Relaxed structures: Pnma SrZrO3(001) on P-4m2 AlInP2(100) [zincblende (110)]

1 cell of SrZrO3(001) on 2 of AlInP2(100), with [100] along [001]; the film is strained by −2.4% and −2.5% in the plane and +1.9% along its normal. The learned potential PET-MAD placed the film on the substrate, for up to three pairs of terminations. DFT then relaxed up to 6 Å on each side of the interface, with the rest of the substrate held and the rest of the film rigid, and the same atoms of each slab alone.

The interface (10 Al, 10 In, 42 O, 20 P, 14 Sr and 14 Zr atoms), relaxed in r2SCAN+rVV10:
110
Lattice="0 5.688 0 -7.9992 0 0 0 0 53.76" pbc="T T F"
P -6.004 3.938 7.268
P -2.005 3.938 7.268
In -4.005 5.266 7.851
In -0.006 5.266 7.851
P -4 1.528 9.406
P 0 1.528 9.406
Al -5.999 2.82 9.357
Al -1.999 2.82 9.357
P -5.998 4.105 11.399
P -1.998 4.105 11.399
In -7.997 5.67 11.447
In -3.997 5.67 11.447
P -4 1.55 13.415
P 0 1.55 13.415
Al -5.999 2.844 13.415
Al -2 2.844 13.415
In -4 0 15.414
In 0 0 15.414
P -5.999 4.138 15.414
P -2 4.138 15.414
P -4 1.55 17.414
P 0 1.55 17.414
Al -5.999 2.844 17.414
Al -2 2.844 17.414
In -4 0 19.414
In 0 0 19.414
P -5.999 4.138 19.414
P -2 4.138 19.414
P -3.999 1.539 21.436
P 0.001 1.533 21.438
Al -6.001 2.833 21.395
Al -1.997 2.833 21.395
P -5.998 4.152 23.361
P -2 4.153 23.36
In -7.998 0.011 23.479
In -3.999 0.006 23.465
Al -5.982 2.858 25.328
Al -2.002 2.859 25.327
P -7.997 1.486 25.549
P -3.996 1.439 25.563
O -5.948 3.905 26.754
O -2.019 3.906 26.753
Zr -5.977 5.644 27.87
Zr -1.97 5.644 27.866
Sr -7.978 3.001 28.133
Sr -3.979 2.952 28.128
O -7.975 5.447 28.198
O -3.974 5.502 28.354
O -6.109 1.636 29.07
O -1.846 1.634 29.072
O -6.056 4.445 29.628
O -1.892 4.444 29.625
O -3.976 2.678 30.544
Sr -7.974 0.034 30.766
Sr -3.973 5.554 30.833
Zr -5.951 2.783 30.876
Zr -2.001 2.785 30.873
O -7.976 2.693 31.165
O -5.723 1.143 32.147
O -2.229 1.153 32.155
O -5.644 3.979 32.52
O -2.314 3.991 32.511
O -7.975 5.488 33.323
Sr -3.974 2.609 33.781
Sr -7.977 2.895 33.825
Zr -5.976 5.596 33.803
Zr -1.976 5.594 33.803
O -3.977 0.007 34.282
O -6.31 1.521 35.086
O -1.638 1.51 35.096
O -6.306 4.367 35.467
O -1.644 4.357 35.457
O -3.978 2.845 36.269
Sr -7.977 0.05 36.727
Zr -5.976 2.752 36.749
Zr -1.977 2.75 36.749
Sr -3.973 5.454 36.771
O -7.975 2.652 37.229
O -5.648 1.135 38.031
O -2.311 1.147 38.042
O -5.644 3.979 38.411
O -2.314 3.991 38.401
O -7.975 5.488 39.214
Sr -3.974 2.609 39.672
Sr -7.977 2.895 39.716
Zr -5.976 5.596 39.694
Zr -1.976 5.594 39.694
O -3.977 0.007 40.173
O -6.31 1.521 40.977
O -1.638 1.51 40.987
O -1.644 4.357 41.348
O -6.306 4.367 41.358
O -3.975 2.839 42.192
Sr -7.978 0.034 42.65
Sr -3.977 5.446 42.612
Zr -5.983 2.783 42.657
Zr -1.968 2.781 42.658
O -7.974 2.554 43.13
O -5.673 1.053 43.837
O -2.282 1.054 43.842
O -5.767 4.009 44.294
O -2.178 4.011 44.294
Zr -5.913 0.138 45.579
Zr -2.035 0.139 45.582
Sr -7.972 2.903 45.596
O -7.973 5.404 45.599
Sr -3.973 2.878 45.707
O -3.973 5.326 46.121
O -6.018 1.823 46.514
O -1.922 1.82 46.517

The strained slab of Pnma SrZrO3(001) alone (42 O, 14 Sr and 14 Zr atoms), relaxed in r2SCAN+rVV10:
70
Lattice="0 5.688 0 -7.9992 0 0 0 0 33.6" pbc="T T F"
O -5.933 3.675 7.037
O -2.019 3.674 7.035
O -7.975 0.184 7.422
Sr -7.975 2.616 7.843
O -3.975 0.081 7.945
Sr -3.976 2.586 7.946
Zr -6.039 5.358 7.966
Zr -1.911 5.357 7.963
O -6.171 1.478 9.268
O -1.782 1.475 9.271
O -6.298 4.441 9.705
O -1.648 4.439 9.701
O -3.975 2.968 10.403
Sr -7.974 0.069 10.929
Zr -5.963 2.729 10.898
Zr -1.986 2.729 10.895
Sr -3.972 5.486 10.888
O -7.975 2.65 11.359
O -5.614 1.156 12.203
O -2.336 1.165 12.21
O -5.643 3.984 12.571
O -2.313 3.996 12.561
O -7.973 5.493 13.373
Sr -3.973 2.614 13.832
Sr -7.976 2.9 13.876
Zr -5.975 5.6 13.854
Zr -1.975 5.599 13.853
O -3.976 0.012 14.332
O -6.309 1.526 15.137
O -1.637 1.515 15.146
O -6.305 4.372 15.517
O -1.643 4.362 15.508
O -3.976 2.85 16.32
Sr -7.976 0.055 16.777
Zr -5.975 2.756 16.799
Zr -1.976 2.755 16.799
Sr -3.972 5.459 16.821
O -7.974 2.657 17.279
O -5.647 1.14 18.082
O -2.31 1.152 18.092
O -5.643 3.984 18.462
O -2.313 3.996 18.452
O -7.973 5.493 19.264
Sr -3.973 2.614 19.723
Zr -5.975 5.6 19.745
Zr -1.975 5.599 19.744
Sr -7.976 2.9 19.767
O -3.976 0.012 20.224
O -6.309 1.526 21.028
O -1.637 1.515 21.038
O -6.305 4.372 21.408
O -1.643 4.362 21.399
O -3.974 2.844 22.243
Sr -7.977 0.039 22.701
Zr -5.981 2.788 22.707
Zr -1.966 2.786 22.709
Sr -3.975 5.451 22.662
O -7.973 2.559 23.181
O -5.672 1.058 23.888
O -2.281 1.059 23.892
O -5.766 4.014 24.345
O -2.177 4.016 24.344
Zr -5.912 0.143 25.63
Zr -2.034 0.143 25.632
Sr -7.971 2.908 25.647
O -7.971 5.409 25.649
Sr -3.972 2.882 25.758
O -3.972 5.331 26.171
O -6.016 1.828 26.564
O -1.921 1.825 26.567

The interface (10 Al, 10 In, 42 O, 20 P, 14 Sr and 14 Zr atoms), relaxed in r2SCAN+rVV10:
110
Lattice="0 5.688 0 -7.9992 0 0 0 0 53.76" pbc="T T F"
P -6.004 3.938 7.205
P -2.005 3.938 7.205
In -4.005 5.266 7.788
In -0.006 5.266 7.788
P -4 1.528 9.343
P 0 1.528 9.343
Al -5.999 2.82 9.294
Al -1.999 2.82 9.294
P -5.998 4.105 11.336
P -1.998 4.105 11.336
In -7.997 5.67 11.384
In -3.997 5.67 11.384
P -4 1.55 13.351
P 0 1.55 13.351
Al -5.999 2.844 13.351
Al -2 2.844 13.351
In -4 0 15.351
In 0 0 15.351
P -5.999 4.138 15.351
P -2 4.138 15.351
P -4 1.55 17.351
P 0 1.55 17.351
Al -5.999 2.844 17.351
Al -2 2.844 17.351
In -4 0 19.351
In 0 0 19.351
P -5.999 4.138 19.351
P -2 4.138 19.351
Al -6 2.833 21.332
Al -1.996 2.833 21.332
P -7.997 1.532 21.374
P -3.998 1.539 21.373
P -5.996 4.151 23.298
P -1.999 4.152 23.297
In -7.997 0.011 23.416
In -3.998 0.006 23.401
Al -5.978 2.857 25.265
Al -1.998 2.858 25.263
P -3.994 1.437 25.5
P -7.995 1.487 25.484
O -5.94 3.903 26.692
O -2.012 3.904 26.691
Zr -5.966 5.639 27.81
Zr -1.96 5.64 27.806
Sr -3.97 2.948 28.065
Sr -7.969 2.999 28.07
O -7.965 5.45 28.131
O -3.965 5.495 28.297
O -6.098 1.634 29.009
O -1.839 1.633 29.011
O -6.054 4.442 29.566
O -1.873 4.441 29.563
O -3.966 2.7 30.482
Sr -7.963 0.029 30.704
Zr -5.942 2.779 30.814
Zr -1.99 2.78 30.811
Sr -3.963 5.537 30.776
O -7.966 2.688 31.109
O -5.706 1.141 32.083
O -2.226 1.151 32.092
O -2.305 3.99 32.448
O -5.634 3.978 32.458
O -7.965 5.487 33.261
Sr -3.965 2.608 33.719
Zr -5.966 5.595 33.741
Zr -1.966 5.593 33.741
Sr -7.967 2.894 33.763
O -3.967 0.006 34.22
O -6.3 1.52 35.024
O -1.628 1.509 35.034
O -6.296 4.366 35.404
O -1.635 4.356 35.395
O -3.968 2.844 36.207
Sr -7.968 0.049 36.664
Zr -1.967 2.749 36.687
Zr -5.967 2.751 36.687
Sr -3.964 5.453 36.709
O -7.965 2.651 37.166
O -5.638 1.134 37.969
O -2.301 1.146 37.98
O -5.634 3.978 38.349
O -2.305 3.99 38.339
O -7.965 5.487 39.152
Sr -3.965 2.608 39.61
Zr -5.966 5.595 39.632
Zr -1.966 5.593 39.632
Sr -7.967 2.894 39.654
O -3.967 0.006 40.111
O -6.3 1.52 40.915
O -1.628 1.509 40.925
O -6.296 4.366 41.296
O -1.635 4.356 41.286
O -3.971 2.739 42.094
Sr -7.969 0.018 42.61
Zr -1.97 2.727 42.579
Zr -5.96 2.797 42.591
Sr -3.929 5.539 42.559
O -7.966 2.694 43.036
O -5.728 1.038 43.751
O -2.382 4.218 43.962
O -2.204 1.311 44.096
O -5.671 3.952 44.303
O -7.963 5.511 45.368
Zr -5.908 0.109 45.494
Sr -7.944 2.755 45.502
Sr -3.927 2.66 45.637
Zr -2.025 5.29 45.562
O -3.945 5.682 46.053
O -6.058 1.774 46.483
O -1.893 3.636 46.578

The strained slab of Pnma SrZrO3(001) alone (42 O, 14 Sr and 14 Zr atoms), relaxed in r2SCAN+rVV10:
70
Lattice="0 5.688 0 -7.9992 0 0 0 0 33.6" pbc="T T F"
O -5.925 3.671 6.976
O -2.006 3.67 6.974
O -7.964 0.188 7.361
Sr -7.965 2.617 7.8
O -3.965 0.077 7.879
Sr -3.966 2.585 7.882
Zr -6.029 5.356 7.902
Zr -1.899 5.355 7.899
O -6.155 1.471 9.213
O -1.776 1.467 9.216
O -6.295 4.435 9.638
O -1.629 4.431 9.634
O -3.965 2.976 10.339
Zr -5.952 2.729 10.837
Zr -1.977 2.73 10.835
Sr -3.962 5.488 10.824
Sr -7.964 0.067 10.866
O -7.965 2.649 11.295
O -5.601 1.157 12.142
O -2.327 1.166 12.149
O -5.633 3.985 12.509
O -2.303 3.997 12.499
O -7.963 5.494 13.311
Sr -3.963 2.615 13.77
Sr -7.966 2.9 13.814
Zr -5.965 5.601 13.792
Zr -1.965 5.599 13.791
O -3.966 0.013 14.271
O -6.299 1.527 15.075
O -1.627 1.516 15.085
O -1.633 4.362 15.446
O -6.295 4.373 15.455
O -3.966 2.851 16.258
Sr -7.966 0.056 16.715
Zr -5.965 2.757 16.737
Zr -1.966 2.756 16.737
Sr -3.962 5.459 16.759
O -7.964 2.658 17.217
O -5.637 1.141 18.02
O -2.3 1.153 18.03
O -5.633 3.985 18.4
O -2.303 3.997 18.39
O -7.963 5.494 19.203
Sr -3.963 2.615 19.661
Sr -7.966 2.9 19.705
Zr -5.965 5.601 19.683
Zr -1.965 5.599 19.682
O -3.966 0.013 20.162
O -6.299 1.527 20.966
O -1.627 1.516 20.976
O -6.295 4.373 21.346
O -1.633 4.362 21.337
O -3.969 2.746 22.144
Zr -1.969 2.734 22.629
Zr -5.958 2.804 22.641
Sr -3.927 5.546 22.61
Sr -7.968 0.024 22.661
O -7.964 2.7 23.087
O -5.726 1.045 23.802
O -2.381 4.224 24.013
O -2.202 1.318 24.147
O -5.67 3.959 24.354
O -7.962 5.518 25.419
Zr -5.906 0.116 25.545
Sr -7.943 2.762 25.553
Zr -2.023 5.296 25.613
Sr -3.925 2.666 25.688
O -3.943 0.001 26.104
O -6.056 1.78 26.534
O -1.892 3.643 26.629

The interface (10 Al, 10 In, 42 O, 20 P, 14 Sr and 14 Zr atoms), relaxed in r2SCAN+rVV10:
110
Lattice="0 5.688 0 -7.9992 0 0 0 0 53.76" pbc="T T F"
P -4.002 1.447 7.09
P -0.003 1.447 7.09
Al -6.002 2.474 7.764
Al -2.002 2.474 7.764
In -7.998 0.021 9.215
In -3.998 0.021 9.215
P -5.999 4.163 9.382
P -2 4.163 9.382
P -7.998 1.526 11.302
P -3.999 1.526 11.302
Al -5.998 2.829 11.359
Al -1.998 2.829 11.359
In -4 0 13.331
In 0 0 13.331
P -5.999 4.138 13.331
P -2 4.138 13.331
P -4 1.55 15.331
P 0 1.55 15.331
Al -5.999 2.844 15.331
Al -2 2.844 15.331
In -4 0 17.33
In 0 0 17.33
P -5.999 4.138 17.33
P -2 4.138 17.33
P -4 1.55 19.33
P 0 1.55 19.33
Al -5.999 2.844 19.33
Al -2 2.844 19.33
P -5.994 4.122 21.339
P -1.995 4.131 21.34
In -7.989 5.676 21.315
In -3.999 5.677 21.315
P -7.991 1.553 23.31
P -3.992 1.551 23.313
Al -1.992 2.837 23.355
Al -5.991 2.853 23.371
In -3.939 5.521 25.127
In -0.014 5.524 25.124
P -1.984 3.932 25.44
P -5.987 4.019 25.416
O -3.817 0.832 27.011
O -0.038 0.834 27.01
Zr -7.912 2.492 28.121
Zr -3.9 2.49 28.126
Sr -5.919 5.548 28.092
Sr -1.92 5.378 28.204
O -5.907 2.417 28.253
O -1.907 2.685 28.555
O -7.702 4.289 29.248
O -4.124 4.292 29.244
O -7.8 1.423 29.843
O -4.008 1.427 29.849
O -1.91 5.396 30.651
Sr -5.908 2.652 30.952
Zr -7.923 5.375 31.025
Zr -3.895 5.373 31.028
Sr -1.905 2.406 31.055
O -5.909 5.348 31.409
O -3.626 3.767 32.309
O -0.19 3.776 32.316
O -3.576 0.912 32.687
O -0.247 0.924 32.677
O -5.907 2.421 33.489
Sr -1.907 5.23 33.947
Zr -7.908 2.527 33.969
Zr -3.909 2.528 33.97
Sr -5.909 5.516 33.992
O -1.91 2.628 34.448
O -7.57 4.131 35.262
O -4.242 4.142 35.253
O -7.576 1.289 35.624
O -4.239 1.3 35.633
O -1.91 5.466 36.435
Sr -1.906 2.386 36.937
Sr -5.91 2.671 36.893
Zr -7.909 5.371 36.915
Zr -3.909 5.372 36.915
O -5.908 5.273 37.395
O -3.581 3.756 38.197
O -0.244 3.768 38.208
O -3.576 0.912 38.578
O -0.247 0.924 38.568
O -5.907 2.421 39.38
Sr -1.907 5.23 39.838
Zr -7.908 2.527 39.86
Zr -3.909 2.528 39.861
Sr -5.909 5.516 39.882
O -1.91 2.628 40.339
O -4.242 4.142 41.144
O -7.57 4.131 41.153
O -7.576 1.289 41.515
O -4.239 1.3 41.524
O -1.907 5.46 42.358
Sr -1.909 2.378 42.778
Sr -5.91 2.655 42.816
Zr -7.899 5.402 42.825
Zr -3.915 5.404 42.823
O -5.907 5.175 43.297
O -3.606 3.674 44.003
O -0.215 3.675 44.008
O -3.7 0.942 44.46
O -0.111 0.944 44.46
Zr -7.967 2.759 45.748
Zr -3.845 2.759 45.745
O -5.905 2.337 45.765
Sr -5.905 5.524 45.762
Sr -1.905 5.498 45.873
O -1.905 2.259 46.287
O -7.854 4.441 46.683
O -3.95 4.444 46.68
